Relaxed surfaces of MnCoVGa (F-43m)

Miller indices refer to the conventional cell with roughly a = 5.8 Å. A slab's termination, or an adsorbate's site, needn't be the most stable one. Unless it was free, the lattice is the bulk crystal's, which may come from another functional.

A (110) slab (5 Co, 5 Ga, 5 Mn and 5 V atoms, net moment 5.5 μB), relaxed in r2SCAN:
20
Lattice="4.1098 0 0 0 5.8121 0 0 0 22.7795" pbc="T T F"
Mn 0 5.796 7.103
Ga 2.055 4.279 7.155
Co 0 2.94 7.303
V 2.055 1.494 7.363
Co 2.055 0.014 9.294
Ga 0 1.472 9.311
Mn 2.055 2.902 9.321
V 0 4.403 9.302
V 2.055 1.384 11.39
Co 0 2.91 11.39
Ga 2.055 4.321 11.39
Mn 0 5.811 11.39
Co 2.055 0.014 13.486
Ga 0 1.472 13.468
Mn 2.055 2.902 13.458
V 0 4.403 13.478
V 2.055 1.494 15.416
Co 0 2.94 15.477
Ga 2.055 4.279 15.625
Mn 0 5.796 15.677

A (110) slab with H added as an adsorbate (10 Co, 10 Ga, 1 H, 10 Mn and 10 V atoms, net moment 10.8 μB), relaxed in r2SCAN with the first 24 atoms held:
41
Lattice="4.1098 5.8121 0 -4.1098 5.8121 0 0 0 22.7795" pbc="T T F"
Ga -2.055 4.279 5.905
Ga 2.055 4.279 5.905
Mn 0 5.796 5.853
Mn 0 11.608 5.853
Co 0 2.94 6.053
V -2.055 7.306 6.113
V 2.055 7.306 6.113
Co 0 8.752 6.053
Co -2.055 5.826 8.044
Co 2.055 5.826 8.044
Ga 0 1.472 8.061
V 0 4.403 8.052
Ga 0 7.284 8.061
Mn -2.055 8.714 8.071
Mn 2.055 8.714 8.071
V 0 10.215 8.052
Co 0 2.91 10.14
Ga -2.055 4.321 10.14
Ga 2.055 4.321 10.14
Mn 0 5.811 10.14
V -2.055 7.196 10.14
V 2.055 7.196 10.14
Co 0 8.722 10.14
Mn 0 11.623 10.14
Ga -0.007 1.481 12.203
Mn 2.049 2.903 12.214
V -0.008 4.392 12.233
Co -2.058 5.83 12.229
Co 2.056 5.818 12.237
Ga 0.004 7.285 12.222
Mn 2.052 8.719 12.223
V 0.001 10.22 12.228
V -2.033 7.277 14.175
V 2.047 7.305 14.2
Co 0.001 8.755 14.232
Co -0.012 2.961 14.254
Ga -2.065 4.299 14.376
Ga 2.048 4.273 14.381
Mn 0.001 5.794 14.411
Mn 4.091 5.803 14.405
H -0.459 1.624 15.23

A (110) slab with H added as an adsorbate (10 Co, 10 Ga, 1 H, 10 Mn and 10 V atoms, net moment 10.8 μB), relaxed in r2SCAN with the first 24 atoms held:
41
Lattice="4.1098 5.8121 0 -4.1098 5.8121 0 0 0 22.7795" pbc="T T F"
Ga -2.055 4.279 5.905
Ga 2.055 4.279 5.905
Mn 0 5.796 5.853
Mn 0 11.608 5.853
Co 0 2.94 6.053
V -2.055 7.306 6.113
V 2.055 7.306 6.113
Co 0 8.752 6.053
Co -2.055 5.826 8.044
Co 2.055 5.826 8.044
Ga 0 1.472 8.061
V 0 4.403 8.052
Ga 0 7.284 8.061
Mn -2.055 8.714 8.071
Mn 2.055 8.714 8.071
V 0 10.215 8.052
Co 0 2.91 10.14
Ga -2.055 4.321 10.14
Ga 2.055 4.321 10.14
Mn 0 5.811 10.14
V -2.055 7.196 10.14
V 2.055 7.196 10.14
Co 0 8.722 10.14
Mn 0 11.623 10.14
Ga 0 1.48 12.191
Mn -2.048 2.902 12.23
Mn 2.048 2.902 12.23
V 0 4.41 12.223
Co -2.059 5.825 12.234
Co 2.059 5.825 12.234
Ga 0 7.288 12.231
V 0 10.206 12.211
Co 0 3.01 14.231
V -2.104 7.289 14.225
V 2.104 7.289 14.225
Co 0 8.746 14.24
Mn 0 11.554 14.335
Ga -2.051 4.289 14.402
Ga 2.051 4.289 14.402
Mn 0 5.828 14.421
H 0 1.588 15.166

A (110) slab with O added as an adsorbate (10 Co, 10 Ga, 10 Mn, 1 O and 10 V atoms, net moment 11.5 μB), relaxed in r2SCAN with the first 24 atoms held:
41
Lattice="4.1098 5.8121 0 -4.1098 5.8121 0 0 0 22.7795" pbc="T T F"
Ga -2.055 4.279 5.905
Ga 2.055 4.279 5.905
Mn 0 5.796 5.853
Mn 0 11.608 5.853
Co 0 2.94 6.053
V -2.055 7.306 6.113
V 2.055 7.306 6.113
Co 0 8.752 6.053
Co -2.055 5.826 8.044
Co 2.055 5.826 8.044
Ga 0 1.472 8.061
V 0 4.403 8.052
Ga 0 7.284 8.061
Mn -2.055 8.714 8.071
Mn 2.055 8.714 8.071
V 0 10.215 8.052
Co 0 2.91 10.14
Ga -2.055 4.321 10.14
Ga 2.055 4.321 10.14
Mn 0 5.811 10.14
V -2.055 7.196 10.14
V 2.055 7.196 10.14
Co 0 8.722 10.14
Mn 0 11.623 10.14
Ga 0 1.478 12.156
Mn -2.034 2.882 12.243
Mn 2.034 2.882 12.243
V 0 4.429 12.224
Ga 0 7.279 12.224
V 0 10.19 12.208
Co -2.081 5.841 12.255
Co 2.081 5.841 12.255
Co 0 3.173 14.242
Co 0 8.681 14.224
V -2.266 7.277 14.308
V 2.266 7.277 14.308
Ga -2.045 4.298 14.357
Ga 2.045 4.298 14.357
Mn 0 11.337 14.421
Mn 0 5.913 14.481
O 0 1.472 15.163
